Relaxed structures from a DFT study of these cases:
- interstitial H in NbC (Fm-3m)
- a neutral C vacancy in NbC (Fm-3m)
- H trapped at a vacancy of C in NbC (Fm-3m)
- a neutral Nb vacancy in NbC (Fm-3m)
- H trapped at a vacancy of Nb in NbC (Fm-3m)
- H migration by the interstitial mechanism in NbC (Fm-3m)

They can include metastable forms, forms that only their symmetry keeps from distorting, and reference structures, such as a clean host or a free molecule. Many lattices were held, and may come from another functional. Learned potentials proposed many of the starting structures, and made any amorphous part.

A perfect crystal (NbC), loosely relaxed in r2SCAN+rVV10 with the lattice free:
{"group": "Fm-3m", "cell": {"a": 4.474}, "sites": [["C", "4b", 0, 0, 0.5], ["Nb", "4a", 0, 0, 0]]}

A perfect crystal (NbC), loosely relaxed in r2SCAN with the lattice free:
{"group": "Fm-3m", "cell": {"a": 4.508}, "sites": [["C", "4b", 0, 0, 0.5], ["Nb", "4a", 0, 0, 0]]}

A supercell (64 C, 1 H and 64 Nb atoms), relaxed in r2SCAN:
129
Lattice="0 9.015 9.015 9.015 0 9.015 9.015 9.015 0" pbc="T T T"
Nb 0.014 0.011 0.009
Nb 4.519 4.516 0.023
C 2.218 2.217 2.218
C 4.501 4.5 2.247
C 6.759 6.759 2.253
C 9.017 9.017 2.258
H 2.866 2.867 2.868
Nb 4.519 0.024 4.515
C 4.499 2.246 4.5
Nb 0.026 4.517 4.515
C 2.247 4.499 4.5
Nb 4.479 4.48 4.483
C 6.761 4.506 4.506
Nb 9.033 4.519 4.517
Nb 6.736 6.737 4.528
C 4.506 6.76 4.506
C 9.012 6.759 4.508
Nb 4.521 9.031 4.517
C 6.759 9.012 4.508
Nb 9 9.002 4.502
C 11.266 9.006 4.514
C 9.006 11.266 4.514
Nb 11.211 11.211 4.662
Nb 6.737 4.527 6.738
Nb 4.527 6.737 6.739
C 6.759 2.253 6.759
C 4.506 4.506 6.761
C 9.012 4.508 6.759
C 2.254 6.759 6.759
C 6.76 6.76 6.76
Nb 8.993 6.774 6.774
C 11.269 6.761 6.761
C 4.508 9.012 6.759
Nb 6.775 8.993 6.774
C 9.011 9.011 6.766
Nb 11.254 9.026 6.758
C 13.525 9.012 6.764
C 6.761 11.268 6.761
Nb 9.026 11.254 6.758
C 11.265 11.265 6.794
Nb 13.508 11.287 6.78
C 9.013 13.525 6.764
Nb 11.289 13.507 6.781
C 9.018 2.257 9.017
Nb 4.521 4.519 9.029
C 6.759 4.508 9.012
Nb 9.001 4.5 9.005
C 11.266 4.513 9.006
C 4.508 6.759 9.012
Nb 6.776 6.775 8.993
C 9.011 6.766 9.011
Nb 11.253 6.757 9.026
C 13.525 6.763 9.013
C 2.258 9.017 9.017
Nb 4.498 9.002 9.005
C 6.766 9.011 9.011
Nb 9.031 9.028 9.027
C 11.27 9.019 9.02
Nb 13.51 9.005 9.008
C 15.777 9.015 9.015
C 4.513 11.266 9.006
Nb 6.756 11.254 9.026
C 9.02 11.27 9.02
Nb 11.284 11.283 8.978
C 13.527 11.268 9.018
Nb 15.769 11.255 9.037
C 6.764 13.525 9.013
Nb 9.004 13.512 9.008
C 11.268 13.526 9.018
C 9.015 15.776 9.015
Nb 11.254 15.77 9.037
Nb 11.212 4.662 11.213
Nb 4.662 11.212 11.214
C 9.006 4.513 11.266
C 6.761 6.761 11.269
Nb 9.026 6.757 11.256
C 11.265 6.794 11.265
Nb 13.508 6.78 11.287
C 4.513 9.006 11.266
Nb 6.756 9.026 11.255
C 9.02 9.019 11.27
Nb 11.284 8.978 11.282
C 13.527 9.018 11.268
Nb 15.77 9.037 11.256
C 6.794 11.265 11.265
Nb 8.978 11.282 11.282
C 11.273 11.272 11.273
Nb 13.547 11.257 11.258
C 15.764 11.269 11.269
Nb 17.978 11.276 11.276
Nb 6.782 13.507 11.287
C 9.018 13.526 11.268
Nb 11.256 13.546 11.257
C 13.524 13.524 11.268
Nb 15.796 13.501 11.288
Nb 9.037 15.77 11.256
C 11.269 15.764 11.269
Nb 13.501 15.795 11.287
Nb 11.279 17.977 11.277
C 9.013 6.763 13.525
Nb 11.289 6.781 13.508
C 6.764 9.012 13.525
Nb 9.004 9.005 13.514
C 11.268 9.018 13.527
Nb 6.782 11.288 13.508
C 9.018 11.268 13.527
Nb 11.256 11.256 13.547
C 13.524 11.268 13.524
Nb 15.797 11.289 13.501
C 11.268 13.524 13.524
Nb 13.505 13.507 13.509
C 15.775 13.522 13.523
Nb 11.29 15.796 13.501
C 13.523 15.774 13.523
Nb 15.758 15.758 13.543
C 9.015 9.015 15.777
Nb 11.255 9.037 15.771
Nb 9.037 11.255 15.772
C 11.27 11.269 15.764
Nb 13.501 11.288 15.795
Nb 11.289 13.501 15.795
C 13.523 13.522 15.775
Nb 15.759 13.542 15.76
Nb 13.543 15.759 15.76
C 15.776 15.776 15.777
Nb 18.01 15.79 15.79
Nb 15.791 18.009 15.79
Nb 11.28 11.277 17.978
Nb 15.792 15.791 18.009

A supercell (63 C and 64 Nb atoms), relaxed in r2SCAN:
127
Lattice="0 9.015 9.015 9.015 0 9.015 9.015 9.015 0" pbc="T T T"
Nb 0.028 0.028 0.028
Nb 4.49 4.49 0.03
C 4.501 4.501 2.255
Nb 6.756 4.503 2.263
Nb 4.503 6.756 2.262
C 6.761 6.761 2.254
C 9.021 9.022 2.253
Nb 4.49 0.03 4.49
C 4.501 2.255 4.501
Nb 6.756 2.263 4.503
Nb 0.03 4.49 4.49
C 2.255 4.501 4.501
Nb 4.48 4.48 4.48
C 6.761 4.51 4.511
Nb 2.263 6.756 4.503
C 4.51 6.761 4.51
Nb 6.754 6.755 4.532
C 9.012 6.763 4.512
Nb 11.276 6.777 4.505
C 6.763 9.012 4.512
Nb 9.033 9.033 4.478
C 11.269 9.023 4.5
Nb 6.777 11.276 4.504
C 9.023 11.269 4.5
Nb 11.266 11.266 4.624
Nb 11.261 9.019 6.746
Nb 9.019 11.261 6.746
Nb 4.502 2.263 6.756
C 6.761 2.254 6.762
Nb 2.262 4.503 6.756
C 4.51 4.51 6.761
Nb 6.755 4.532 6.755
C 9.012 4.512 6.763
Nb 11.276 4.504 6.777
C 2.254 6.761 6.761
Nb 4.531 6.754 6.755
C 6.762 6.763 6.763
Nb 8.992 6.769 6.769
C 11.269 6.761 6.762
C 4.512 9.012 6.763
Nb 6.769 8.992 6.769
C 9.013 9.013 6.761
C 13.526 9.011 6.76
Nb 4.504 11.276 6.777
C 6.761 11.269 6.762
C 11.269 11.269 6.756
C 9.011 13.526 6.76
C 9.021 2.253 9.022
C 6.763 4.512 9.012
Nb 9.033 4.477 9.034
C 11.269 4.499 9.024
Nb 11.261 6.746 9.018
C 4.512 6.763 9.012
Nb 6.769 6.769 8.992
C 9.013 6.761 9.013
C 13.525 6.76 9.011
C 2.252 9.022 9.022
Nb 4.477 9.033 9.034
C 6.761 9.013 9.013
Nb 9.037 9.037 9.036
C 11.269 9.01 9.01
Nb 13.504 9.021 9.021
C 15.777 9.012 9.013
C 4.499 11.269 9.024
Nb 6.745 11.261 9.019
C 9.009 11.269 9.01
Nb 11.271 11.271 8.988
C 13.527 11.269 9.011
Nb 15.781 11.26 9.02
C 6.759 13.526 9.011
Nb 9.02 13.504 9.021
C 11.269 13.527 9.011
Nb 13.517 13.518 9.034
C 9.012 15.777 9.013
Nb 11.26 15.781 9.02
Nb 6.777 4.504 11.276
C 9.023 4.499 11.269
Nb 11.266 4.624 11.266
Nb 9.018 6.746 11.262
Nb 4.504 6.777 11.276
C 6.761 6.761 11.269
C 11.269 6.756 11.269
C 4.499 9.023 11.269
Nb 6.746 9.018 11.262
C 9.009 9.01 11.269
Nb 11.271 8.989 11.271
C 13.527 9.011 11.269
Nb 15.782 9.02 11.26
Nb 4.624 11.266 11.266
C 6.756 11.269 11.269
Nb 8.987 11.271 11.271
C 11.269 11.269 11.269
Nb 13.55 11.267 11.267
C 15.781 11.269 11.269
Nb 17.913 11.272 11.272
C 9.011 13.527 11.269
Nb 11.267 13.55 11.267
C 13.528 13.528 11.269
Nb 9.02 15.781 11.261
C 11.269 15.782 11.269
Nb 11.271 17.914 11.272
C 9.011 6.76 13.526
C 6.759 9.011 13.526
Nb 9.02 9.02 13.505
C 11.269 9.011 13.527
Nb 13.517 9.034 13.517
C 9.011 11.269 13.527
C 13.528 11.269 13.528
Nb 9.034 13.518 13.517
C 11.269 13.528 13.528
Nb 13.501 13.501 13.502
C 15.777 13.525 13.525
C 13.525 15.777 13.525
Nb 15.768 15.768 13.546
Nb 11.266 11.267 13.55
C 9.012 9.012 15.777
Nb 11.26 9.02 15.782
Nb 9.02 11.26 15.782
C 11.269 11.269 15.782
C 13.525 13.525 15.777
Nb 15.769 13.546 15.769
Nb 13.546 15.768 15.769
C 15.775 15.775 15.775
Nb 18.006 15.783 15.783
Nb 15.783 18.006 15.783
Nb 11.272 11.272 17.914
Nb 15.783 15.783 18.007

A supercell (63 C, 1 H and 64 Nb atoms), relaxed in r2SCAN:
128
Lattice="0 9.015 9.015 9.015 0 9.015 9.015 9.015 0" pbc="T T T"
Nb 0.022 0.022 0.024
Nb 4.497 4.497 0.025
H 2.252 2.252 2.252
C 4.502 4.502 2.256
Nb 6.755 4.503 2.264
Nb 4.503 6.756 2.263
C 6.761 6.761 2.254
C 9.02 9.02 2.252
Nb 4.498 0.023 4.499
C 4.502 2.255 4.503
Nb 6.756 2.262 4.504
Nb 0.023 4.497 4.499
C 2.255 4.502 4.503
Nb 4.485 4.485 4.485
C 6.761 4.509 4.51
Nb 2.263 6.755 4.504
C 4.509 6.761 4.51
Nb 6.754 6.755 4.532
C 9.012 6.763 4.511
Nb 11.276 6.777 4.505
C 6.763 9.012 4.511
Nb 9.024 9.025 4.483
C 11.268 9.021 4.501
Nb 6.778 11.274 4.505
C 9.021 11.268 4.501
Nb 11.265 11.266 4.615
Nb 11.262 9.018 6.744
Nb 9.018 11.261 6.745
Nb 4.503 2.263 6.756
C 6.761 2.253 6.762
Nb 2.262 4.503 6.757
C 4.509 4.509 6.761
Nb 6.754 4.531 6.754
C 9.013 4.511 6.764
Nb 11.275 4.504 6.779
C 2.253 6.761 6.762
Nb 4.532 6.754 6.755
C 6.762 6.762 6.763
Nb 8.992 6.768 6.768
C 11.268 6.761 6.762
C 4.511 9.012 6.764
Nb 6.768 8.992 6.769
C 9.013 9.013 6.761
C 13.524 9.011 6.759
Nb 4.504 11.276 6.778
C 6.761 11.268 6.762
C 11.269 11.269 6.762
C 9.011 13.524 6.759
C 9.02 2.252 9.021
C 6.763 4.511 9.013
Nb 9.024 4.484 9.024
C 11.268 4.5 9.022
Nb 11.261 6.745 9.018
C 4.511 6.763 9.013
Nb 6.768 6.767 8.993
C 9.013 6.76 9.014
C 13.524 6.759 9.012
C 2.252 9.02 9.021
Nb 4.483 9.025 9.024
C 6.76 9.013 9.014
Nb 9.034 9.033 9.035
C 11.268 9.007 9.008
Nb 13.505 9.019 9.018
C 15.776 9.013 9.013
C 4.5 11.268 9.022
Nb 6.744 11.262 9.018
C 9.007 11.268 9.008
Nb 11.27 11.269 8.994
C 13.528 11.268 9.01
Nb 15.781 11.26 9.019
C 6.759 13.524 9.012
Nb 9.018 13.506 9.018
C 11.268 13.528 9.01
Nb 13.519 13.518 9.033
C 9.013 15.776 9.013
Nb 11.259 15.782 9.019
Nb 6.777 4.504 11.277
C 9.021 4.5 11.269
Nb 11.265 4.614 11.265
Nb 9.018 6.744 11.262
Nb 4.504 6.778 11.276
C 6.761 6.761 11.269
C 11.269 6.761 11.269
C 4.5 9.021 11.269
Nb 6.744 9.018 11.261
C 9.007 9.007 11.269
Nb 11.269 8.993 11.271
C 13.528 9.009 11.269
Nb 15.781 9.018 11.259
Nb 4.614 11.265 11.266
C 6.761 11.269 11.269
Nb 8.993 11.269 11.27
C 11.268 11.268 11.269
Nb 13.544 11.267 11.268
C 15.776 11.268 11.269
Nb 17.922 11.272 11.272
C 9.009 13.528 11.269
Nb 11.268 13.544 11.268
C 13.529 13.529 11.269
Nb 9.019 15.781 11.26
C 11.268 15.776 11.269
Nb 11.272 17.923 11.273
C 9.011 6.759 13.525
C 6.759 9.011 13.525
Nb 9.018 9.019 13.505
C 11.268 9.009 13.528
Nb 13.519 9.03 13.52
C 9.009 11.268 13.529
Nb 11.267 11.268 13.544
C 13.529 11.268 13.53
Nb 9.031 13.518 13.52
C 11.268 13.529 13.53
Nb 13.503 13.504 13.503
C 15.777 13.524 13.524
C 13.524 15.777 13.524
Nb 15.769 15.77 13.545
C 9.013 9.013 15.777
Nb 11.26 9.018 15.781
Nb 9.018 11.259 15.782
C 11.268 11.268 15.776
C 13.524 13.524 15.777
Nb 15.769 13.544 15.769
Nb 13.545 15.769 15.77
C 15.775 15.775 15.775
Nb 18.005 15.783 15.784
Nb 15.783 18.005 15.785
Nb 11.272 11.271 17.923
Nb 15.783 15.782 18.006

A supercell (64 C and 63 Nb atoms), relaxed in r2SCAN:
127
Lattice="0 9.015 9.015 9.015 0 9.015 9.015 9.015 0" pbc="T T T"
Nb 2.197 2.199 0.016
Nb 2.197 0.014 2.198
Nb 0.015 2.199 2.198
C 2.246 2.247 2.247
C 4.508 4.509 2.249
Nb 9.013 6.819 2.197
Nb 6.82 9.015 2.197
Nb 4.488 2.26 2.264
Nb 2.26 4.489 2.263
Nb 6.754 4.511 2.259
Nb 4.512 6.756 2.257
C 6.764 6.765 2.251
C 9.014 9.015 2.292
Nb 4.504 0 4.506
C 4.509 2.249 4.509
Nb 2.263 2.261 4.487
Nb 6.752 2.26 4.514
C 2.248 4.51 4.509
Nb 4.509 4.508 4.509
C 6.765 4.505 4.505
Nb 9.013 4.506 4.507
Nb 2.257 6.755 4.514
C 4.504 6.766 4.505
Nb 6.757 6.755 4.522
C 9.017 6.763 4.499
C 6.762 9.017 4.5
C 11.266 9.013 4.506
C 9.012 11.266 4.506
Nb 9.014 9.013 4.557
Nb 9.014 2.195 6.82
Nb 4.511 2.263 6.752
C 6.764 2.251 6.765
Nb 2.26 4.509 6.753
C 4.505 4.506 6.766
Nb 6.754 4.526 6.756
C 9.016 4.5 6.763
C 2.25 6.766 6.765
Nb 4.524 6.753 6.758
C 6.758 6.759 6.758
Nb 8.997 6.773 6.771
C 11.272 6.758 6.757
C 4.499 9.017 6.763
Nb 6.772 8.996 6.771
C 9.016 9.017 6.771
Nb 11.255 9.017 6.775
C 13.523 9.017 6.763
C 6.757 11.273 6.758
Nb 9.014 11.256 6.774
C 11.271 11.272 6.757
C 9.016 13.524 6.764
Nb 6.819 2.195 9.012
C 9.014 2.291 9.015
Nb 4.505 4.507 9.013
C 6.762 4.499 9.017
C 11.265 4.506 9.013
Nb 13.52 4.507 9.014
Nb 9.012 4.557 9.012
Nb 2.196 6.819 9.012
C 4.499 6.763 9.017
Nb 6.77 6.772 9
C 9.016 6.771 9.017
Nb 11.257 6.773 9.011
C 13.523 6.764 9.017
C 2.292 9.015 9.015
Nb 4.555 9.013 9.013
C 6.77 9.017 9.017
Nb 9.013 9.014 9.014
C 11.258 9.013 9.013
Nb 13.474 9.019 9.018
C 15.736 9.015 9.015
C 4.506 11.266 9.013
Nb 6.774 11.258 9.011
C 9.012 11.259 9.013
Nb 11.255 11.257 9.036
C 13.529 11.266 9.013
C 6.763 13.524 9.017
Nb 9.018 13.475 9.018
C 11.266 13.53 9.013
C 9.014 15.737 9.015
C 9.012 4.506 11.266
C 6.756 6.757 11.273
Nb 9.012 6.773 11.259
C 11.272 6.757 11.272
C 4.505 9.013 11.266
Nb 6.774 9.015 11.258
C 9.012 9.013 11.258
Nb 11.255 9.033 11.256
C 13.529 9.013 11.267
C 6.756 11.272 11.272
Nb 9.033 11.257 11.257
C 11.271 11.272 11.271
Nb 13.503 11.275 11.277
C 15.779 11.265 11.264
C 9.012 13.53 11.267
Nb 11.275 13.504 11.277
C 13.524 13.524 11.264
Nb 15.768 13.518 11.272
C 11.264 15.779 11.265
Nb 13.52 15.77 11.271
C 9.016 6.763 13.524
C 6.763 9.017 13.524
Nb 9.019 9.019 13.473
C 11.266 9.013 13.53
Nb 13.519 9.015 13.521
C 9.012 11.267 13.53
Nb 11.278 11.275 13.502
C 13.524 11.264 13.524
Nb 15.766 11.274 13.522
C 11.263 13.524 13.524
Nb 13.523 13.522 13.523
C 15.78 13.521 13.521
Nb 18.027 13.522 13.522
Nb 11.271 15.769 13.523
C 13.52 15.781 13.52
Nb 15.771 15.769 13.538
C 9.014 9.015 15.738
Nb 11.21 9.017 15.834
C 11.264 11.265 15.779
Nb 13.519 11.277 15.767
Nb 11.275 13.518 15.767
C 13.52 13.521 15.781
Nb 15.767 13.542 15.771
Nb 13.54 15.767 15.773
C 15.782 15.783 15.783
Nb 18.015 15.833 15.829
Nb 15.83 18.014 15.83
Nb 15.829 15.83 18.018

A supercell (64 C, 1 H and 63 Nb atoms), relaxed in r2SCAN:
128
Lattice="0 9.015 9.015 9.015 0 9.015 9.015 9.015 0" pbc="T T T"
Nb 2.204 2.205 0.024
Nb 4.507 4.506 0.016
Nb 6.811 6.811 0.001
H 9.018 9.018 1.168
C 2.252 2.252 2.25
C 6.76 6.76 2.25
C 4.509 4.509 2.252
C 9.014 9.013 2.27
Nb 2.253 2.252 4.477
C 4.509 2.252 4.511
Nb 6.765 2.256 4.521
C 2.252 4.509 4.511
Nb 4.506 4.507 4.496
C 6.762 4.504 4.507
Nb 9.018 4.505 4.537
Nb 2.255 6.765 4.521
C 4.504 6.762 4.507
Nb 6.758 6.758 4.508
C 9.015 6.764 4.498
Nb 11.271 6.763 4.511
Nb 4.506 9.016 4.538
C 6.764 9.015 4.498
Nb 9.01 9.011 4.487
C 11.264 9.014 4.501
Nb 13.529 9.014 4.539
Nb 6.762 11.271 4.511
C 9.014 11.264 4.501
Nb 9.015 13.528 4.539
C 9.016 9.016 6.739
Nb 9.02 2.19 6.83
Nb 4.502 2.269 6.756
C 6.764 2.25 6.769
Nb 2.27 4.501 6.756
C 4.506 4.506 6.767
Nb 6.744 4.53 6.751
C 9.017 4.501 6.763
Nb 4.53 6.745 6.75
C 2.25 6.764 6.769
C 6.758 6.758 6.756
Nb 8.992 6.785 6.768
C 11.272 6.757 6.756
Nb 2.189 9.02 6.829
C 4.501 9.017 6.763
Nb 6.786 8.991 6.768
Nb 11.241 9.024 6.774
C 13.523 9.016 6.763
Nb 9.023 11.242 6.774
C 6.757 11.273 6.756
C 11.272 11.272 6.755
C 9.016 13.523 6.763
Nb 6.806 2.205 9.009
C 9.014 2.288 9.025
C 6.76 4.505 9.015
C 11.269 4.506 9.011
Nb 9.011 4.558 8.991
Nb 2.206 6.806 9.009
C 4.505 6.76 9.015
Nb 6.772 6.773 9.009
C 9.014 6.777 9.014
Nb 11.255 6.771 9.005
C 13.523 6.76 9.015
C 2.288 9.014 9.025
Nb 4.557 9.013 8.991
C 6.777 9.014 9.015
Nb 9.015 9.015 9.034
C 11.25 9.014 9.011
Nb 13.468 9.02 8.997
C 15.739 9.014 9.025
C 4.506 11.269 9.011
Nb 6.771 11.254 9.004
C 9.014 11.25 9.011
Nb 11.26 11.26 9.039
C 13.525 11.27 9.012
C 6.76 13.523 9.015
Nb 9.018 13.469 8.998
C 11.27 13.525 9.012
Nb 13.522 13.521 9.028
C 9.014 15.739 9.025
Nb 9.007 2.328 11.217
Nb 2.328 9.006 11.217
Nb 15.701 9.033 11.219
Nb 9.032 15.701 11.219
C 9.012 4.51 11.269
Nb 11.254 4.521 11.275
Nb 9.035 6.717 11.253
C 6.76 6.76 11.271
C 11.269 6.759 11.273
Nb 13.497 6.773 11.279
C 4.51 9.012 11.269
Nb 6.717 9.036 11.252
C 9.013 9.012 11.256
Nb 11.311 9.005 11.252
C 13.521 9.013 11.27
Nb 4.52 11.255 11.275
C 6.759 11.269 11.273
Nb 9.005 11.311 11.252
C 11.267 11.267 11.274
Nb 13.525 11.259 11.275
C 15.775 11.269 11.266
Nb 6.774 13.496 11.279
C 9.012 13.521 11.27
Nb 11.258 13.526 11.275
C 13.523 13.523 11.267
Nb 15.785 13.506 11.279
C 11.269 15.775 11.266
Nb 13.506 15.784 11.279
C 9.015 6.769 13.526
C 6.769 9.015 13.526
Nb 9.012 9.014 13.453
C 11.26 9.016 13.531
C 9.016 11.26 13.531
Nb 11.265 11.264 13.499
C 13.52 11.267 13.526
C 11.267 13.52 13.526
Nb 13.52 13.521 13.513
C 15.778 13.524 13.524
C 13.523 15.778 13.524
Nb 15.774 15.773 13.53
C 9.014 9.014 15.737
C 11.264 11.264 15.784
Nb 13.511 11.284 15.773
Nb 11.285 13.51 15.773
C 13.521 13.521 15.783
Nb 15.759 13.547 15.768
Nb 13.546 15.76 15.768
C 15.783 15.783 15.787
Nb 18.012 15.837 15.841
Nb 15.838 18.011 15.842
